Relaxed crystal structures

BaSi2O5 (Pnma), relaxed in HSE06:
{"group": "Pnma", "cell": {"a": 13.565, "b": 7.717, "c": 4.666}, "sites": [["Ba", "4c", 0.0439, 0.75, 0.2873], ["Si", "8d", 0.1836, 0.0478, 0.8545], ["O", "4c", 0.1621, 0.25, 0.9401], ["O", "8d", 0.0866, 0.9624, 0.7341], ["O", "8d", 0.2188, -0.0507, 0.148]]}

BaGeSiO5 (Pna21), relaxed in HSE06:
{"group": "Pna2_1", "cell": {"a": 13.781, "b": 4.719, "c": 7.858}, "sites": [["Ba", "4a", 0.0431, 0.2952, 0.75], ["Si", "4a", 0.1797, 0.8602, 0.0459], ["Ge", "4a", 0.1845, 0.8576, 0.4519], ["O", "4a", 0.1565, 0.9599, 0.2418], ["O", "4a", 0.0864, 0.7252, 0.9634], ["O", "4a", 0.0813, 0.7325, 0.5414], ["O", "4a", 0.2102, 0.1482, 0.9404], ["O", "4a", 0.2209, 0.1695, 0.5566]]}

BaGeSiO5 (P212121), relaxed in HSE06:
{"group": "P2_12_12_1", "cell": {"a": 13.861, "b": 7.868, "c": 4.708}, "sites": [["Ba", "4a", 0.0451, 0.7539, 0.5418], ["Si", "4a", 0.1836, 0.0403, 0.1156], ["Ge", "4a", 0.1802, 0.4468, 0.095], ["O", "4a", 0.1555, 0.2369, 0.2007], ["O", "4a", 0.0913, 0.9461, 0.9993], ["O", "4a", 0.0778, 0.5298, 0.9581], ["O", "4a", 0.2213, 0.9493, 0.4091], ["O", "4a", 0.2106, 0.5615, 0.4049]]}

Ba2Ge3SiO10 (P21), relaxed in HSE06:
{"group": "P2_1", "cell": {"a": 13.892, "b": 7.943, "c": 4.751, "beta": 89.82}, "sites": [["Ba", "2a", 0.0436, 0.75, 0.3044], ["Ba", "2a", 0.4565, 0.2462, 0.7937], ["Si", "2a", 0.1789, 0.0433, 0.8685], ["Ge", "2a", 0.18, 0.4447, 0.854], ["Ge", "2a", 0.3195, 0.5445, 0.3529], ["Ge", "2a", 0.3148, 0.9574, 0.3648], ["O", "2a", 0.1528, 0.2376, 0.962], ["O", "2a", 0.0878, 0.956, 0.7362], ["O", "2a", 0.0792, 0.5301, 0.7156], ["O", "2a", 0.2101, 0.9434, 0.1584], ["O", "2a", 0.2114, 0.5574, 0.161], ["O", "2a", 0.3463, 0.7506, 0.4649], ["O", "2a", 0.4214, 0.4617, 0.2144], ["O", "2a", 0.4159, 0.0515, 0.2418], ["O", "2a", 0.2882, 0.4312, 0.6603], ["O", "2a", 0.2777, 0.0563, 0.679]]}

Ba4Ge5Si3O20 (P1), relaxed in HSE06:
{"group": "P1", "cell": {"a": 13.83, "b": 4.734, "c": 7.9, "alpha": 89.98, "beta": 90.23, "gamma": 90.08}, "sites": [["Ba", "1a", 0.043, 0.297, 0.75], ["Ba", "1a", 0.9568, 0.7072, 0.2552], ["Ba", "1a", 0.5465, 0.2039, 0.7528], ["Ba", "1a", 0.46, 0.8042, 0.2533], ["Ge", "1a", 0.1813, 0.8641, 0.0468], ["Si", "1a", 0.8211, 0.1456, 0.5508], ["Si", "1a", 0.6822, 0.6416, 0.0495], ["Si", "1a", 0.3234, 0.3665, 0.5473], ["Ge", "1a", 0.1867, 0.8635, 0.46], ["Ge", "1a", 0.8171, 0.1448, 0.9564], ["Ge", "1a", 0.6865, 0.6475, 0.4547], ["Ge", "1a", 0.3222, 0.3647, 0.9497], ["O", "1a", 0.1543, 0.9737, 0.2543], ["O", "1a", 0.8441, 0.048, 0.7462], ["O", "1a", 0.6593, 0.5462, 0.2453], ["O", "1a", 0.35, 0.4686, 0.741], ["O", "1a", 0.0792, 0.7276, 0.9615], ["O", "1a", 0.9143, 0.2811, 0.4695], ["O", "1a", 0.5894, 0.7765, 0.9662], ["O", "1a", 0.4154, 0.2326, 0.462], ["O", "1a", 0.0844, 0.7382, 0.5508], ["O", "1a", 0.9196, 0.2695, 0.0474], ["O", "1a", 0.5839, 0.7735, 0.5427], ["O", "1a", 0.4238, 0.2288, 0.0374], ["O", "1a", 0.2128, 0.1756, 0.9365], ["O", "1a", 0.7915, 0.8576, 0.4455], ["O", "1a", 0.7118, 0.3522, 0.9463], ["O", "1a", 0.2908, 0.6524, 0.4427], ["O", "1a", 0.2252, 0.1732, 0.5637], ["O", "1a", 0.7817, 0.831, 0.0588], ["O", "1a", 0.7222, 0.3361, 0.5595], ["O", "1a", 0.291, 0.6763, 0.0594]]}

BaGeSiO5 (P21/m), relaxed in HSE06:
{"group": "P2_1/m", "cell": {"a": 13.755, "b": 7.871, "c": 4.728, "beta": 90.36}, "sites": [["Ba", "2e", 0.0433, 0.75, 0.2854], ["Ba", "2e", 0.457, 0.25, 0.8087], ["Ge", "4f", 0.1854, 0.0411, 0.8562], ["Si", "4f", 0.3212, 0.5527, 0.361], ["O", "2e", 0.1573, 0.25, 0.9597], ["O", "2e", 0.3446, 0.75, 0.453], ["O", "4f", 0.0814, 0.9531, 0.7307], ["O", "4f", 0.4141, 0.4689, 0.2266], ["O", "4f", 0.2212, 0.9377, 0.1704], ["O", "4f", 0.2913, 0.4494, 0.6504]]}

Ba2Ge3SiO10 (C2/m), relaxed in HSE06:
{"group": "C2/m", "cell": {"a": 9.756, "b": 5.504, "c": 14.393, "beta": 89.72}, "sites": [["Ba", "4i", 0.6592, 0, 0.083], ["Ba", "4i", 0.1631, 0, 0.4186], ["Ge", "4i", 0.3232, 0, 0.184], ["Ge", "4i", 0.8289, 0, 0.3159], ["Si", "4i", -0.0087, 0, 0.1393], ["Ge", "4i", 0.4975, 0, 0.3568], ["O", "8j", 0.2493, 0.248, 0.252], ["O", "4i", -0.0112, 0, 0.2511], ["O", "4i", 0.4923, 0, 0.2374], ["O", "4i", 0.1553, 0, 0.1055], ["O", "4i", 0.6684, 0, 0.399], ["O", "8j", 0.4101, 0.2568, 0.0975], ["O", "8j", 0.912, 0.2409, 0.4033]]}

Ba2Ge3SiO10 (Pc), relaxed in HSE06:
{"group": "Pn", "cell": {"a": 4.75, "b": 13.871, "c": 7.942, "beta": 90.04}, "sites": [["Ba", "2a", 0.297, 0.7964, 0.75], ["Ba", "2a", 0.1979, 0.29, 0.745], ["Si", "2a", 0.8552, 0.9313, 0.0463], ["Ge", "2a", 0.8528, 0.9348, 0.4511], ["Ge", "2a", 0.6327, 0.4287, 0.0405], ["Ge", "2a", 0.6324, 0.4295, 0.4497], ["O", "2a", 0.9493, 0.9088, 0.2414], ["O", "2a", 0.72, 0.8387, 0.9644], ["O", "2a", 0.7274, 0.8327, 0.54], ["O", "2a", 0.1441, 0.9603, 0.9431], ["O", "2a", 0.1656, 0.9697, 0.5539], ["O", "2a", 0.5191, 0.3982, 0.2452], ["O", "2a", 0.7691, 0.3281, 0.9521], ["O", "2a", 0.7689, 0.3286, 0.5376], ["O", "2a", 0.3242, 0.4624, 0.9305], ["O", "2a", 0.324, 0.4629, 0.5596]]}
